Relaxed surfaces of PbV4O12 (Pbcn)

Miller indices refer to the conventional cell with roughly a = 14.7 Å, b = 7.8 Å, c = 9.8 Å. A slab's termination, or an adsorbate's site, needn't be the most stable one. Unless it was free, the lattice is the bulk crystal's, which may come from another functional.

A (001) slab (96 O, 8 Pb and 32 V atoms), relaxed in r2SCAN with the first 70 atoms held:
136
Lattice="7.6019 0 0 0 14.4434 0 0 0 34.228" pbc="T T F"
Pb 5.442 0 12.197
Pb 1.641 7.222 12.197
O 6.889 1.432 12.891
O 3.089 5.79 12.891
O 0.5 8.956 13.108
O 4.301 12.709 13.108
O 4.166 0.958 13.738
O 0.365 6.264 13.738
O 5.353 9.038 13.787
O 1.552 12.627 13.787
O 2.761 8.12 14.317
V 7.026 9.254 14.327
V 3.225 12.411 14.327
O 6.562 13.545 14.317
V 7.457 1.861 14.442
O 0.419 3.535 14.382
O 4.22 3.687 14.382
V 3.656 5.36 14.442
V 3.946 9.083 14.869
O 3.382 10.756 14.929
O 7.183 10.909 14.929
V 0.145 12.582 14.869
O 1.04 0.899 14.994
V 4.377 2.033 14.984
V 0.576 5.189 14.984
O 4.84 6.323 14.994
O 6.05 1.817 15.524
O 2.249 5.405 15.524
O 7.237 8.18 15.573
O 3.436 13.485 15.573
O 3.301 1.734 16.203
O 7.102 5.487 16.203
O 4.513 8.653 16.42
O 0.712 13.012 16.42
Pb 2.16 0 17.114
Pb 5.961 7.222 17.114
O 0.712 1.432 17.808
O 4.513 5.79 17.808
O 7.102 8.956 18.025
O 3.301 12.709 18.025
O 3.436 0.958 18.655
O 7.237 6.264 18.655
O 2.249 9.038 18.704
O 6.05 12.627 18.704
O 4.84 8.12 19.234
V 0.576 9.254 19.244
V 4.377 12.411 19.244
O 1.04 13.545 19.234
O 7.183 3.535 19.299
O 3.382 3.687 19.299
V 0.145 1.861 19.359
V 3.946 5.36 19.359
V 3.656 9.083 19.786
O 4.22 10.756 19.846
O 0.419 10.909 19.846
V 7.457 12.582 19.786
O 6.562 0.899 19.911
V 3.225 2.033 19.901
V 7.026 5.189 19.901
O 2.761 6.323 19.911
O 1.552 1.817 20.441
O 5.353 5.405 20.441
O 0.365 8.18 20.49
O 4.166 13.485 20.49
O 4.301 1.734 21.12
O 0.5 5.487 21.12
O 3.089 8.653 21.337
O 6.889 13.012 21.337
Pb 5.442 0 22.031
Pb 1.641 7.222 22.031
Pb 5.958 7.63 7.597
O 0.095 9.238 8.015
O 0.343 1.946 8.063
O 4.067 6.311 8.094
O 3.672 1.245 8.172
O 3.174 12.549 8.56
O 7.085 5.946 8.66
O 3.258 3.814 8.948
O 5.909 12.668 8.92
O 2.713 9.334 8.999
V 0.976 9.616 9.337
V 3.482 2.143 9.444
V 3.678 5.469 9.449
V 0.274 1.817 9.62
O 5.247 8.533 9.614
V 4.274 12.581 9.683
O 0.412 14.258 9.672
O 0.729 11.35 9.802
V 7.326 12.773 9.942
O 7.378 3.482 10.104
V 6.867 5.166 10.113
O 6.04 1.191 10.243
V 3.934 9.324 10.248
O 1.934 1.815 10.274
O 2.491 6.272 10.284
O 5.131 5.286 10.45
O 5.001 2.149 10.452
O 0.632 8.557 10.545
O 4.265 11.03 10.566
O 3.982 13.975 10.705
O 0.061 5.964 11.322
O 6.693 12.824 11.509
O 3.259 8.606 11.613
O 7.06 1.384 22.615
O 2.892 5.602 22.719
O 3.862 13.185 22.906
O 0.181 6.753 23.523
O 4.432 1.336 23.683
O 0.464 3.808 23.662
O 1.2 9.37 23.776
O 1.33 12.508 23.778
O 6.292 13.494 23.944
V 0.133 2.102 23.98
O 2.239 8.413 23.985
O 5.735 9.037 23.954
O 3.577 10.703 24.124
V 3.066 12.388 24.115
V 3.525 5.551 24.286
O 4.53 4.128 24.426
V 0.473 5.36 24.545
O 1.446 1.311 24.614
O 4.213 7.037 24.556
V 4.075 9.039 24.608
V 7.283 9.365 24.784
V 7.479 12.691 24.779
V 4.777 2.394 24.891
O 6.514 2.112 25.229
O 2.108 5.446 25.307
O 7.059 11.036 25.28
O 3.284 13.168 25.568
O 6.975 5.328 25.668
O 7.473 8.466 26.056
O 0.266 13.533 26.134
O 3.895 2.017 26.213
O 4.144 9.168 26.165
Pb 2.157 0.409 26.631

A (100) slab (48 O, 4 Pb and 16 V atoms), relaxed in r2SCAN with the first 30 atoms held:
68
Lattice="7.6019 0 0 0 9.834 0 0 0 28.1048" pbc="T T F"
V 4.377 0.328 12.469
V 3.225 5.245 12.469
V 0.145 4.703 12.64
V 7.457 9.62 12.64
O 6.05 0.869 12.685
O 1.552 5.786 12.685
O 3.301 1.548 12.767
O 4.301 6.465 12.767
O 0.712 3.152 13.07
O 6.889 8.069 13.07
O 3.436 4 13.544
O 4.166 8.917 13.544
O 1.04 0.339 13.603
O 6.562 5.256 13.603
Pb 2.16 2.458 14.502
Pb 5.442 7.375 14.502
O 1.04 4.578 15.4
O 6.562 9.495 15.4
O 3.436 0.917 15.46
O 4.166 5.834 15.46
O 0.712 1.765 15.933
O 6.889 6.682 15.933
O 3.301 3.369 16.236
O 4.301 8.286 16.236
O 6.05 4.048 16.318
O 1.552 8.965 16.318
V 0.145 0.214 16.363
V 7.457 5.131 16.363
V 4.377 4.589 16.534
V 3.225 9.506 16.534
Pb 6.184 2.443 7.494
Pb 1.418 7.36 7.494
O 7.282 4.633 8.129
O 0.32 9.55 8.129
O 4.849 0.649 8.157
O 2.753 5.566 8.157
O 4.523 3.544 8.516
O 3.079 8.461 8.516
V 3.691 0.034 9.156
V 3.91 4.951 9.156
O 2.343 1.162 9.283
O 5.259 6.079 9.283
V 0.638 0.634 9.449
O 7.254 1.975 9.395
V 6.963 5.551 9.449
O 0.348 6.892 9.395
O 3.326 4.663 10.804
O 4.276 9.58 10.804
O 7.171 4.658 10.966
O 0.431 9.575 10.966
O 7.167 0.334 18.035
O 0.435 5.251 18.035
O 3.523 0.251 18.172
O 4.079 5.168 18.172
V 0.463 4.774 19.736
V 7.138 9.691 19.736
O 0.188 3.229 19.768
O 7.414 8.146 19.768
V 3.757 0.623 19.874
V 3.845 5.54 19.874
O 3.595 2.184 20.008
O 4.007 7.101 20.008
O 5.453 0.194 20.328
O 2.149 5.111 20.328
O 1.032 0.571 20.521
O 6.569 5.488 20.521
O 5.357 4.799 20.621
O 2.245 9.716 20.621
